Relaxed surfaces of Bi4MgO8 (P-1)

Miller indices refer to the conventional cell with roughly a = 6.3 Å, b = 6.4 Å, c = 6.5 Å, alpha = 110.0°, beta = 112.3°, gamma = 104.8°. A slab's termination, or an adsorbate's site, needn't be the most stable one. Unless it was free, the lattice is the bulk crystal's, which may come from another functional.

A (10-1) slab (8 Bi, 2 Mg and 16 O atoms), relaxed in r2SCAN with the first 10 atoms held:
26
Lattice="6.2698 0 0 2.4363 6.0105 0 0 0 24.1639" pbc="T T F"
O 6.269 1.957 10.401
O 4.037 5.114 10.538
O 7.117 5.333 10.697
O 3.074 1.6 10.851
Bi 1.435 2.955 11.68
Bi 3.261 0.066 12.484
O 1.622 1.421 13.313
O 6.285 3.699 13.467
O 3.095 3.918 13.626
O 4.697 1.064 13.763
Bi 7.385 2.936 7.394
O 5.872 4.055 8.235
O 1.53 0.971 8.309
O 4.741 0.905 8.381
O 2.526 4.066 8.425
Mg 5.598 5.934 9.241
Bi 4.41 2.896 9.514
Bi 2.445 6.01 9.502
Bi 0.286 0.125 14.65
Bi 4.687 3.022 14.662
Mg 1.535 3.098 14.922
O 4.607 4.966 15.739
O 6.225 2.116 15.783
O 3.166 2.05 15.855
O 7.53 4.976 15.929
Bi 3.581 0.085 16.77

A (001) slab (16 Bi, 4 Mg and 32 O atoms), relaxed in r2SCAN:
52
Lattice="6.2618 0 0 3.1104 12.1371 0 0 0 24.8813" pbc="T T F"
Bi 4.99 10.373 7.586
Bi 5.584 1.258 8.293
O 6.88 10.818 8.325
Bi 3.926 6.682 8.518
O 3.492 1.884 8.594
O 6.774 2.83 8.747
O 2.577 4.924 8.7
O 7.951 7.82 8.652
O 5.096 8.755 8.854
O 4.286 11.755 8.965
O 5.593 5.728 9.325
Mg 3.186 0.161 9.724
Mg 7.511 6.11 9.727
Bi 2.273 3.171 9.79
Bi 7.032 9.176 9.875
O 5.166 0.527 10.249
O 3.383 6.659 10.628
O 2.561 9.717 10.876
O 2.129 1.395 10.979
O 7.342 4.499 11.031
O 5.991 10.635 10.978
Bi 3.716 11.557 11.153
O 3.923 3.487 11.265
O 6.968 7.58 11.29
Bi 5.166 5.258 11.423
Bi 2.709 7.791 12.322
Bi 4.153 1.542 12.56
Bi 1.696 4.076 13.458
O 6.156 1.753 13.591
O 2.939 5.846 13.617
Bi 6.257 9.913 13.728
O 5.783 4.834 13.85
O 4.733 7.938 13.902
O 3.982 10.836 13.903
O 7.412 11.753 14.005
O 3.48 2.675 14.254
O 7.958 8.806 14.632
Bi 6.092 0.157 15.006
Bi 4.59 6.163 15.092
Mg 5.614 3.223 15.155
Mg 3.676 9.172 15.157
O 1.269 3.605 15.557
O 5.687 9.715 15.917
O 1.767 0.578 16.027
O 6.35 6.503 16.134
O 5.173 1.513 16.229
O 4.285 4.409 16.181
O 3.37 7.449 16.288
Bi 2.937 2.651 16.363
Bi 7.541 8.075 16.588
O 3.093 10.652 16.556
Bi 4.983 11.097 17.295

A (1-10) slab (24 Bi, 6 Mg and 48 O atoms), relaxed in r2SCAN:
78
Lattice="6.4538 0 0 2.5915 12.3827 0 0 0 29.3262" pbc="T T F"
Bi 8.981 12.227 7.424
O 1.759 0.328 8.24
Bi 8.14 8.394 8.26
Bi 3.586 2.609 8.392
O 2.668 10.39 8.377
O 1.351 3.274 8.45
O 6.024 9.204 8.458
O 6.882 6.416 8.552
O 4.828 4.174 8.831
O 5.465 1.061 8.888
O 3.557 7.563 9.226
Bi 6.711 4.644 9.555
Mg 5.553 7.535 9.594
Bi 4.825 10.531 9.569
Mg 1.015 1.552 9.681
O 2.944 2.114 10.373
O 7.696 8.325 10.469
O 2.106 5.048 10.79
O 5.603 5.917 10.938
O 0.58 0.014 10.987
O 6.595 11.123 11.013
O 6.793 2.984 11.062
Bi 2.936 7.086 11.188
O 5.011 8.85 11.204
Bi 4.995 0.636 11.281
Bi 2.209 3.285 12.062
Bi 6.776 9.338 12.232
Bi 3.752 11.815 13.05
O 2.217 1.402 13.129
Bi 5.879 5.632 13.073
O 2.197 9.766 13.089
O 4.057 3.433 13.158
O 7.081 7.438 13.187
O 5.581 0.154 13.38
O 1.47 4.414 13.624
O 3.805 6.39 13.56
O 5.967 10.342 13.884
Bi 3.968 1.666 14.612
Mg 3.293 4.728 14.663
Bi 2.618 7.789 14.715
Mg 7.816 10.919 14.663
O 3.211 11.496 15.442
O 5.116 5.042 15.702
O 2.781 3.065 15.766
O 7.459 9.302 15.946
O 5.959 2.018 16.139
O 2.529 6.023 16.168
O 4.369 8.054 16.197
O 6.981 12.072 16.238
Bi 7.161 3.824 16.254
Bi 5.426 10.023 16.277
Bi 6.264 0.118 17.095
Bi 4.378 6.171 17.265
Bi 8.045 8.82 18.045
O 1.576 0.606 18.122
Bi 3.65 2.37 18.138
O 6.247 6.471 18.264
O 6.006 9.441 18.339
O 2.582 10.716 18.313
O 0.983 3.539 18.388
O 4.481 4.408 18.536
O 5.344 1.131 18.857
O 3.642 7.342 18.953
Mg 5.571 7.903 19.645
Mg 1.033 1.921 19.733
Bi 6.329 4.812 19.771
Bi 4.353 11.308 19.758
O 3.029 1.893 20.1
O 7.575 8.395 20.438
O 1.758 5.282 20.495
O 6.158 3.04 20.774
O 0.562 0.251 20.868
O 5.235 6.181 20.876
Bi 3 6.847 20.935
O 6.509 11.449 20.949
Bi 4.9 1.062 21.066
O 4.827 9.128 21.086
Bi 6.65 9.611 21.902

A (1-10) slab (40 Bi, 10 Mg and 80 O atoms), relaxed in r2SCAN:
130
Lattice="6.4538 0 0 2.5915 12.3827 0 0 0 39.2369" pbc="T T F"
Bi 8.936 12.224 7.462
O 1.714 0.407 8.202
Bi 8.149 8.391 8.249
Bi 3.565 2.634 8.406
O 6.018 9.223 8.419
O 2.71 10.39 8.42
O 1.355 3.331 8.501
O 6.888 6.434 8.56
O 4.842 4.172 8.835
O 5.43 1.065 8.936
O 3.529 7.509 9.183
Mg 5.517 7.562 9.531
Bi 4.877 10.591 9.533
Bi 6.695 4.681 9.603
Mg 1.012 1.596 9.693
O 2.942 2.126 10.385
O 7.7 8.346 10.447
O 2.008 5.097 10.942
O 5.488 5.973 10.892
O 0.589 0.051 10.984
O 6.634 11.151 11.018
O 6.788 2.998 11.114
O 4.998 8.925 11.134
Bi 2.958 7.106 11.177
Bi 4.996 0.682 11.283
Bi 2.217 3.257 12.141
Bi 6.785 9.338 12.191
Bi 5.806 5.604 13.02
Bi 3.817 11.85 13.005
O 2.279 1.362 13.137
O 4.085 3.479 13.108
O 6.966 7.442 13.14
O 2.203 9.691 13.1
O 5.628 0.134 13.399
O 3.803 6.331 13.498
O 1.496 4.247 13.852
O 6.014 10.357 13.866
Bi 4.236 1.558 14.69
Mg 3.398 4.669 14.688
Bi 2.506 7.708 14.672
Mg 7.903 10.858 14.666
O 3.275 11.472 15.456
O 5.236 5.143 15.596
O 2.987 3.027 15.942
O 6.106 1.991 15.966
O 4.325 8.111 15.989
O 7.481 9.261 15.966
Bi 7.246 3.847 16.12
O 2.584 5.948 16.132
Bi 5.38 10.025 16.116
O 7.068 12.136 16.131
Bi 6.347 0.116 17.12
Bi 4.434 6.267 17.18
O 1.739 0.495 18.102
Bi 3.429 2.579 18.123
Bi 7.969 8.787 18.097
O 6.289 6.612 18.173
O 1.313 3.351 18.308
O 4.483 4.451 18.345
O 5.868 9.511 18.306
O 2.6 10.653 18.251
O 5.569 1.155 18.799
O 3.648 7.344 18.799
Mg 0.966 1.688 19.618
Bi 6.438 4.777 19.648
Mg 5.488 7.88 19.618
Bi 4.539 10.982 19.589
O 2.817 2.222 20.438
O 7.329 8.416 20.438
O 0.619 0.026 20.929
O 5.109 6.249 20.931
O 6.494 11.308 20.892
O 1.923 5.107 20.986
Bi 4.957 0.798 21.114
O 6.647 2.882 21.135
Bi 3.008 6.973 21.14
O 4.688 9.148 21.064
Bi 2.038 3.261 22.117
Bi 6.543 9.493 22.057
O 3.909 3.624 23.105
Bi 5.597 5.735 23.121
O 8.392 9.811 23.105
Bi 3.731 11.912 23.117
O 6.652 7.649 23.248
O 5.399 0.35 23.295
O 2.279 1.386 23.271
O 3.496 6.498 23.271
O 5.741 10.616 23.641
O 1.248 4.288 23.781
Bi 4.149 1.819 24.547
Mg 7.578 11.09 24.548
Mg 3.074 4.902 24.57
Bi 2.017 8.052 24.565
O 4.963 5.402 25.371
O 3.027 11.513 25.385
O 7.173 9.429 25.739
O 2.757 3.243 25.838
O 6.107 2.015 26.1
O 2.32 6.069 26.137
O 4.011 8.317 26.097
O 6.892 12.28 26.129
Bi 7.16 3.91 26.232
Bi 5.17 10.156 26.217
Bi 4.192 6.421 27.046
Bi 6.168 0.12 27.095
Bi 3.39 2.695 27.953
O 1.597 0.379 28.123
O 5.979 6.835 28.103
Bi 8.018 8.654 28.059
O 4.342 4.608 28.219
O 1.343 3.325 28.253
O 5.489 9.787 28.345
O 2.515 10.663 28.295
O 3.277 7.414 28.79
O 5.444 1.251 28.852
Mg 0.919 1.781 29.544
Bi 4.282 11.078 29.634
Bi 6.099 5.168 29.704
Mg 5.46 8.198 29.706
O 7.448 8.251 30.054
O 2.955 2.312 30.301
O 6.135 11.587 30.402
O 0.577 0.045 30.736
O 4.089 9.326 30.677
Bi 4.821 0.743 30.831
O 1.813 5.37 30.817
O 4.959 6.537 30.818
O 6.672 2.97 31.035
Bi 2.828 7.369 30.988
Bi 2.041 3.535 31.775

A (01-1) slab (8 Bi, 2 Mg and 16 O atoms), relaxed in r2SCAN with the first 11 atoms held:
26
Lattice="6.2618 0 0 -2.2875 6.0687 0 0 0 23.9508" pbc="T T F"
O -0.549 4.786 10.087
Bi 0 0 10.328
O 4.523 1.283 10.569
O 2.86 4.34 10.87
Bi 0.644 3.671 11.51
O 0.074 0.273 12.441
Bi 4.33 1.479 12.934
Mg 3.186 4.513 12.934
O 1.227 5.335 12.905
O -1.116 3.691 12.962
O 2.324 2.684 13.427
O 2.596 0.963 7.78
Bi -0.155 4.868 7.926
Mg 0.627 1.794 8.038
O 5.128 2.854 7.963
O 1.637 3.582 8.107
O 4.03 5.914 8.256
Bi 3.322 2.457 9.058
O 1.168 1.711 10.023
Bi -0.469 5.369 14.397
O 3.508 4.771 15
O 4.044 1.177 15.109
Bi 2.141 2.821 15.582
O 0.6 4.244 15.796
O 0.786 1.102 15.888
Bi 5.282 0.165 16.394

A (12-1) slab (40 Bi, 10 Mg and 80 O atoms), relaxed in r2SCAN with the first 32 atoms held:
130
Lattice="11.8999 0 0 -3.6292 13.7883 0 0 0 26.5277" pbc="T T F"
Bi 2.444 0.621 12.057
Bi 1.537 4.068 12.057
Mg 7.487 4.068 12.057
Bi 0.63 7.515 12.057
Bi -0.278 10.962 12.057
Mg 5.672 10.962 12.057
O 6.989 0.015 13.124
O 0.604 0.429 13.107
Bi 10.257 1.276 13.106
O 5.175 6.909 13.124
O -1.211 7.323 13.107
Bi 8.443 8.17 13.106
O -0.293 3.073 13.163
O 5.813 3.698 13.237
O -2.107 9.967 13.163
O 3.998 10.592 13.237
O 2.648 2.346 13.291
O 0.833 9.241 13.291
O 8.753 2.972 13.365
Bi 10.103 4.769 13.422
O 7.857 5.616 13.421
O 1.471 6.03 13.404
O 6.938 9.866 13.365
Bi 8.289 11.663 13.422
O 6.042 12.51 13.421
O -0.343 12.924 13.404
Mg 0.973 1.977 14.471
Bi 6.923 1.977 14.471
Bi 6.016 5.424 14.471
Mg -0.841 8.871 14.471
Bi 5.109 8.871 14.471
Bi 4.201 12.318 14.471
Bi 3.602 4.949 7.454
Bi 1.847 11.33 7.593
O 1.621 4.551 7.798
Mg 10.654 1.448 7.975
O 0.216 0.323 8.223
O 0.601 7.385 8.231
O 2.947 0.141 8.348
O 8.797 1.306 8.346
O 6.062 10.666 8.288
O 8.177 4.422 8.441
Bi 1.887 1.977 8.49
O -0.028 11.299 8.564
Bi -2.144 12.354 8.63
O 3.999 3.256 8.686
Bi -0.213 5.42 8.701
O 6.763 7.47 8.675
Bi -1.049 8.819 8.697
O 2.315 12.941 8.726
O 3.697 6.511 8.752
O 2.598 9.795 8.822
O 10.92 3.082 8.944
O 9.831 6.922 9.007
Mg 2.297 7.83 8.959
O 8.898 9.837 9.066
Bi 6.042 12.484 9.34
Bi 8.025 6.093 9.648
Bi 6.999 9.352 9.63
Bi 8.957 2.833 9.71
Mg 0.525 13.049 9.657
O 1.793 2.066 10.607
Bi 4.882 3.193 10.672
O 6.312 5.196 10.667
O -0.251 8.977 10.685
O 7.173 11.38 10.743
O 4.465 12.013 10.733
O -1.426 12.677 10.695
O 7.158 2.541 10.756
O 0.34 5.735 10.809
O 5.264 9.32 10.852
Bi 3.036 10.18 10.949
O 4.317 0.808 11.044
O 9.082 4.676 10.98
Bi 4.61 6.676 10.968
O 2.41 7.831 10.996
O 7.922 7.859 11.031
Bi 3.035 13.733 10.972
O 9.761 1.288 11.062
O 1.599 11.966 11.162
O 3.55 4.815 11.362
O 2.172 12.028 15.071
O -1.277 5.029 15.505
O 4.206 5.299 15.451
O 8.62 11.571 15.478
Bi 0.218 13.116 15.548
O 5.017 1.2 15.574
Bi 3.516 3.073 15.577
Bi 1.862 6.214 15.602
O 3.252 7.946 15.558
O 9.512 8.326 15.581
O 8.132 0.217 15.743
O 1.317 3.672 15.656
O 6.859 3.946 15.822
O 6.26 7.16 15.844
Bi 1.836 9.922 15.802
O -0.411 10.438 15.755
O 2.252 1.046 15.88
O 0.233 7.707 15.859
O 11.449 1.575 15.95
O 4.45 10.725 15.958
Bi -0.456 3.594 16.92
Bi -1.394 6.826 16.879
Mg 4.429 6.882 16.924
Bi -2.123 10.025 16.909
Mg 7.612 11.61 17.148
O 8.661 6.099 17.343
O 7.686 9.655 17.273
Bi 0.848 0.668 17.387
O 9.526 3.078 17.473
Mg 5.182 1.428 17.578
O 4.014 3.01 17.701
Bi 8.604 0.519 17.843
Bi 7.613 4.089 17.816
O 2.842 6.006 17.765
O 5.073 8.562 17.833
O 2.102 10.618 17.847
O 6 12.249 17.8
O 6.97 1.961 17.916
O -0.222 5.44 17.911
Bi 7.047 7.733 17.93
O 0.645 13.536 17.935
O -2.42 11.679 18.021
Bi 4.556 10.677 18.129
O 5.564 5.636 18.246
O -1.498 8.476 18.178
O 0.664 2.53 18.325
O 3.478 12.97 18.721
Bi 3.841 4.72 18.967
Bi 1.601 12.204 19.135

A (20-1) slab (16 Bi, 4 Mg and 32 O atoms), relaxed in r2SCAN with the first 19 atoms held:
52
Lattice="6.2698 0 0 0.1765 10.4216 0 0 0 26.373" pbc="T T F"
O 5.51 5.869 11.047
O 6.285 1.171 11.334
O 3.095 1.281 11.581
Bi 5.697 3.721 11.684
Mg 1.738 10.381 12.065
Bi 4.873 10.381 12.065
Bi 3.871 6.621 12.445
O 0.204 9.061 12.548
O 3.284 9.17 12.796
O 4.059 4.473 13.082
O 0.863 3.937 13.291
Bi 2.779 2.555 13.58
O 4.696 1.173 13.869
O 1.5 0.638 14.077
O 2.451 6.362 14.364
O 5.531 6.471 14.611
Bi 1.864 8.911 14.714
Bi 0.863 5.151 15.095
Mg 3.998 5.151 15.095
Bi 4.245 2.538 7.414
O 2.016 3.498 7.766
O 5.923 1.457 7.992
O 3.13 0.872 8.077
O 3.723 6.471 8.4
O 0.749 6.381 8.639
Bi 3.578 9.196 8.633
Bi 2.359 5.091 9.052
Mg 5.32 5.548 9.051
Bi 1.273 1.77 9.232
O 4.34 3.842 9.169
O 1.991 9.456 9.96
O 1.138 3.863 10.257
O 4.895 9.189 10.262
Bi 0.682 7.732 10.533
O 2.397 6.313 10.946
Bi 6.195 1.414 15.411
O 2.53 3.836 15.678
O 5.584 3.971 15.784
O 3.413 9.253 16.187
O 0.351 9.842 16.253
Bi 5.223 7.717 16.546
O 0.896 6.426 16.905
O 3.842 6.092 17.063
O 2.117 1.516 17.487
Bi 3.448 3.216 17.6
Bi 3.398 10.234 18.035
O 4.829 1.113 18.094
Mg 0.18 10.159 18.255
Bi 2.312 6.398 18.472
O 4.898 8.849 18.551
O 2.167 4.366 18.789
O 1.833 9.456 19

A (011) slab (16 Bi, 4 Mg and 32 O atoms), relaxed in r2SCAN with the first 22 atoms held:
52
Lattice="6.2618 0 0 0.8229 10.4221 0 0 0 26.2462" pbc="T T F"
O 3.036 8.403 10.873
Bi 4.042 4.128 11.223
O 5.802 2.677 11.264
O 1.827 4.777 11.881
O 4.849 10.289 11.855
Mg 1.5 2.717 12.085
Bi 5.042 7.928 12.085
O 1.173 0.657 12.289
O 5.235 5.567 12.316
Bi 5.219 1.306 12.948
O 3.459 2.757 12.907
O 0.786 7.453 13.298
Bi 0.712 5.345 13.602
O 0.638 3.237 13.907
O 4.227 7.932 14.298
Bi 2.466 9.383 14.257
O 2.451 5.123 14.889
O 6.513 10.033 14.915
Bi 2.643 2.762 15.119
Mg 6.186 7.973 15.119
O 5.859 5.912 15.323
O 2.836 0.4 15.35
O 5.03 7.405 7.591
Bi 4.779 5.315 7.895
Bi 6.409 9.09 8.186
O 1.857 7.758 8.335
O 6.655 4.99 8.823
O 4.184 10.005 8.872
Mg 3.739 8.024 8.961
Bi 0.238 2.473 9.169
O 4.425 3.429 9.24
O 0.421 0.264 9.473
O 3.694 5.932 9.661
Bi 1.375 6.538 10.029
O 5.956 8.079 10.038
O 2.155 2.266 10.286
Bi 2.269 0.091 10.536
O 4.665 2.317 16.009
O 1.82 8.035 16.039
Bi 3.701 6.421 16.081
Bi 4.627 0.268 16.594
O 5.513 8.543 17.039
Bi 6.474 4.549 17.202
O 2.167 2.864 17.393
O 4.348 4.806 17.443
O 0.308 0.264 17.513
Mg 4.119 2.888 17.954
Bi 1.122 8.247 18.041
O 3.728 0.868 18.315
O 0.892 6.198 18.285
Bi 1.241 1.593 18.801
O 5.947 3.008 18.756

A (12-2) slab (20 Bi, 5 Mg and 40 O atoms), relaxed in r2SCAN with the first 23 atoms held:
65
Lattice="7.2543 0 0 -3.0726 11.3566 0 0 0 26.8938" pbc="T T F"
O 3.944 6.682 11.393
O 1.347 0.82 11.601
Bi 3.645 1.304 11.819
O 5.942 1.787 12.037
O 0.272 7.282 12.245
O 3.554 3.608 12.453
O -1.664 9.545 12.532
Bi 3.817 11.16 12.646
Mg 5.557 3.631 13.02
Bi 0.393 9.309 13.02
Bi 4.223 7.458 13.395
O 2.45 9.074 13.509
O 0.304 3.654 13.587
O 0.514 11.337 13.796
O 5.171 5.474 14.004
Bi 0.214 5.958 14.222
O 2.512 6.442 14.44
O -0.086 0.58 14.648
O 5.232 2.843 14.935
O 0.124 8.262 14.857
Bi 3.46 4.458 15.049
Bi 0.035 2.607 15.424
Mg 2.126 8.285 15.424
O 1.954 4.109 7.308
O 3.782 8.852 7.665
Bi 2.422 2.252 7.925
Bi 4.042 11.047 8.1
Mg 2.223 5.627 8.338
O 5.071 0.213 8.516
Bi 0.818 9.903 8.751
O 0.499 1.935 8.911
O 4.143 5.856 8.856
O -0.955 10.999 8.857
O 1.806 7.423 9.253
Bi 3.922 7.925 9.465
O 3.459 2.721 9.786
O -1.288 8.24 9.822
O 3.88 10.022 10.105
O 1.788 4.912 10.252
Bi -0.003 6.499 10.325
Bi 3.82 4.646 10.645
Mg -1.419 10.226 10.642
Bi 0.423 2.735 10.894
O 0.636 10.207 11.018
O 5.86 4.497 11.095
O 2.149 2.278 15.727
O 4.112 8.458 15.907
Bi 3.844 0.803 15.956
O 0.588 4.75 16.167
O 1.693 9.887 16.685
Bi 4.106 10.513 16.824
O 4.448 5.171 16.873
O -0.912 10.861 16.918
O -0.064 2.042 17.382
O 2.173 7.134 17.389
O -0.729 7.436 17.402
Bi 4.374 7.281 17.713
Mg 1.866 2.322 17.751
O 3.77 1.921 17.909
Bi 0.116 9.35 18.001
Bi 0.815 5.671 18.064
O 4.582 9.206 18.489
O 2.252 4.067 18.602
Bi 4.346 3.954 18.69
O 4.41 6.15 19.367

A (010) slab (16 Bi, 4 Mg and 32 O atoms), relaxed in r2SCAN with the first 20 atoms held:
52
Lattice="6.4538 0 0 1.7993 11.6265 0 0 0 25.0154" pbc="T T F"
O 5.598 5.141 10.597
O 3.271 10.954 10.597
O 2.964 1.683 10.736
O 7.091 7.497 10.736
O 2.332 4.504 11.511
O 6.458 10.317 11.511
O 0.337 1.912 11.703
O 4.464 7.725 11.703
Bi 2.195 2.576 12.508
Bi 4.259 5.483 12.508
Bi 6.322 8.389 12.508
Bi 1.931 11.296 12.508
O 4.053 3.24 13.313
O 1.726 9.053 13.313
O 2.059 0.649 13.505
O 6.186 6.462 13.505
O 1.426 3.469 14.279
O 5.553 9.282 14.279
O 5.246 0.011 14.418
O 2.919 5.825 14.418
Bi 2.038 2.471 7.293
Bi 6.164 8.284 7.293
O 3.751 3.281 8.035
O 1.424 9.094 8.035
O 2.153 0.664 8.275
O 6.28 6.477 8.275
O 0.815 3.12 8.9
O 4.942 8.934 8.9
O 5.329 0.802 9.435
O 3.002 6.616 9.435
Mg 0.9 1.16 9.826
Bi 1.164 5.326 9.8
Mg 5.027 6.973 9.826
Bi 5.291 11.139 9.8
Bi 4.708 2.825 9.855
Bi 2.381 8.639 9.855
Mg 3.233 3.69 15.215
Mg 7.359 9.503 15.215
Bi 5.86 2.089 15.307
Bi 0.895 5.661 15.289
Bi 3.533 7.902 15.307
Bi 5.021 11.474 15.289
O 3.782 1.85 15.861
O 1.455 7.664 15.861
O 5.117 4.214 16.064
O 2.79 10.027 16.064
O 2.37 4.636 16.797
O 6.497 10.449 16.797
O 0.247 1.22 17.023
O 4.374 7.033 17.023
Bi 4.148 5.111 17.715
Bi 1.82 10.925 17.715

A (21-1) slab (20 Bi, 5 Mg and 40 O atoms), relaxed in r2SCAN with the first 24 atoms held:
65
Lattice="7.2543 0 0 -3.1078 11.3377 0 0 0 26.2701" pbc="T T F"
Bi 0.399 0.397 11.157
O 4.093 4.039 11.294
O 2.835 10.286 11.317
O 0.479 7.772 11.526
O 1.767 2.556 11.818
Bi 3.824 2.064 12.045
O 5.881 1.571 12.272
O 4.061 7.693 12.564
O 3.554 0.088 12.796
O 1.705 5.179 12.773
Bi -0.006 3.73 12.933
Bi 4.003 5.414 13.249
Mg 2.449 11.083 13.249
Bi 0.757 7.098 13.565
O -0.954 5.648 13.725
O -2.803 10.74 13.701
O 3.944 3.135 13.933
O 2.124 9.257 14.225
Bi 4.182 8.764 14.452
O -1.015 8.272 14.679
O 0.272 3.056 14.972
O 5.171 0.542 15.18
O 3.912 6.788 15.204
Bi 0.352 10.431 15.34
Bi 0.059 0.173 7.357
O 2.131 0.191 7.764
O 0.253 5.739 7.786
O 4.268 9.547 7.82
Bi 3.656 1.885 8.269
Bi 0.044 3.705 8.352
O 5.128 3.784 8.436
Bi 3.921 5.538 8.383
Mg -1.159 9.597 8.453
O 2.474 3.562 8.769
O 0.488 8.636 8.878
O 6.906 1.061 9.21
Bi 0.279 6.715 9.617
O 5.354 6.766 9.563
O 2.46 6.164 9.892
O 3.641 1.018 10.152
O 0.195 4.616 10.274
O -1.709 9.766 10.411
Bi 3.839 8.368 10.553
Mg 2.165 4.342 10.816
Bi 0.596 10.051 10.946
Bi 0.183 0.889 15.658
Mg -1.455 6.506 15.911
Bi 4.142 2.489 16.032
O 0.589 6.323 16.206
O 2.548 0.976 16.323
O 4.337 9.877 16.309
O 2.594 4.139 16.511
O 5.691 4.634 16.764
Bi 0.434 4.183 16.863
O 0.923 9.512 17.114
O 0.265 2.17 17.535
O -1.366 7.621 17.736
Bi 0.875 7.634 17.96
Bi 4.623 9.151 18.207
Mg 1.911 1.232 18.268
Bi 3.26 4.539 18.545
O 3.256 2.532 18.735
O 1.155 4.904 18.686
O 3.028 8.11 18.762
O -1.824 10.801 18.95

A (110) slab (16 Bi, 4 Mg and 32 O atoms), relaxed in r2SCAN with the first 19 atoms held:
52
Lattice="6.4538 0 0 -0.1319 9.9114 0 0 0 27.4851" pbc="T T F"
O 1.663 8.74 11.551
Mg 3.029 2.425 11.873
Bi 6.19 7.381 11.873
O 4.263 6.021 12.196
O 1.162 1.629 12.397
Bi 0.549 3.918 12.778
O 3.789 0.92 13.093
O 1.076 6.074 13.308
Bi 1.799 9.841 13.421
O 2.655 3.697 13.534
O -0.059 8.85 13.749
Bi 3.181 5.852 14.064
O 2.568 8.142 14.445
O 5.921 3.75 14.646
Bi 3.994 2.39 14.969
Mg 0.702 7.346 14.969
O 2.067 1.03 15.291
O 5.289 6.549 15.493
Bi 4.676 8.839 15.873
Bi 6.176 9.887 7.325
O 4.431 8.922 7.788
O 0.679 8.305 8.25
O 4.225 3.827 8.567
Bi 2.505 2.665 8.8
Mg 5.401 7.474 8.878
O 0.138 1.22 9.004
O 3.497 6.64 9.304
Bi 2.706 8.672 9.513
O 3.408 1.257 10.098
O 6.061 5.952 10.056
Bi 4.241 4.951 10.312
O 4.976 8.723 10.517
O 2.287 3.828 10.559
Bi 5.561 0.953 10.838
O 4.892 3.297 11.472
O 5.329 1.087 16.442
O 1.48 6.048 16.413
Bi 6.045 4.85 16.482
O 4.044 4.023 16.71
O 0.467 8.742 16.698
O 0.753 3.163 16.982
Bi 0.982 0.95 17.085
O 3.461 8.541 17.569
O 2.835 1.64 17.928
Bi 1.827 7.398 18.13
Bi 2.552 3.783 18.304
Mg 4.771 1.557 18.408
O 6.245 5.528 18.475
O 0.101 0.884 18.883
O 3.291 5.937 19.233
O 4.439 3.252 19.468
Bi 4.991 5.16 20.08

A (03-2) slab (24 Bi, 6 Mg and 48 O atoms), relaxed in r2SCAN with the first 34 atoms held:
78
Lattice="6.2618 0 0 -2.1764 15.9692 0 0 0 26.4863" pbc="T T F"
O 4.634 11.524 11.072
O 0.074 0.948 11.19
Bi 0.755 14.089 11.182
Bi 4.33 2.248 11.263
O 2.324 3.549 11.336
Bi -0.533 6.377 11.344
Bi 0.111 10.233 11.263
O 1.85 8.941 11.454
O 3.515 0.147 11.958
O 3.513 5.954 12.167
O -1.004 8.775 12.34
Mg 3.298 15.349 12.253
O -1.005 14.581 12.548
O 0.66 5.787 13.052
Bi 2.399 4.496 13.243
Bi 3.043 8.352 13.162
O 0.185 11.18 13.17
Bi 4.441 12.481 13.243
Bi 1.754 0.64 13.324
O 2.436 13.781 13.316
O 4.137 3.205 13.434
O 3.626 10.38 13.938
O 5.801 0.217 14.147
Mg -0.677 9.612 14.233
O 1.284 3.038 14.32
O 1.282 8.845 14.528
O 2.947 0.051 15.032
Bi 5.33 2.616 15.143
O 2.473 5.444 15.151
Bi 0.467 6.744 15.223
Bi 2.51 14.729 15.223
O 4.723 8.045 15.296
Bi 1.866 10.873 15.304
O 4.248 13.437 15.414
O -0.541 4.859 7.427
Bi 3.987 5.903 7.387
Bi 3.278 2.242 7.54
O 2.028 12.462 7.929
O 2.893 4.263 8.217
O 1.485 1.665 8.317
O -1.219 12.739 8.446
Mg 0.387 11.734 8.584
O 3.447 10.074 9.028
O 4.591 1.929 9.071
Bi 0.403 3.952 9.12
O 0.287 9.73 9.246
Bi -1.816 15.967 9.228
O 3.971 6.699 9.288
Bi 2.185 8.523 9.269
Bi 3.38 12.181 9.375
O 0.057 15.164 9.579
O 1.146 5.826 9.949
Mg 3.053 5.175 10.297
O 1.25 11.868 10.501
O 3.004 14.076 10.515
O 5.057 4.358 10.599
O -0.539 4.72 15.922
O -0.364 10.574 16.068
O 1.328 13.183 16.102
Mg 1.631 3.643 16.241
O 0.839 1.857 16.643
O 3.612 3.154 16.587
Bi -0.834 12.759 17.131
O 2.523 15.498 17.119
Bi 2.5 0.66 17.184
Bi 4.009 5.111 17.23
Bi 4.769 8.809 17.244
O 2.79 10.104 17.163
O 0.262 7.241 17.444
O 3.519 7.02 17.705
O 1.977 4.674 17.928
O -0.129 14.693 17.911
Mg 1.821 13.821 17.997
O 3.518 12.746 18.473
O 0.857 12.16 18.749
O 5.271 4.857 18.846
Bi 0.772 5.976 18.997
Bi 2.518 11.036 19.055
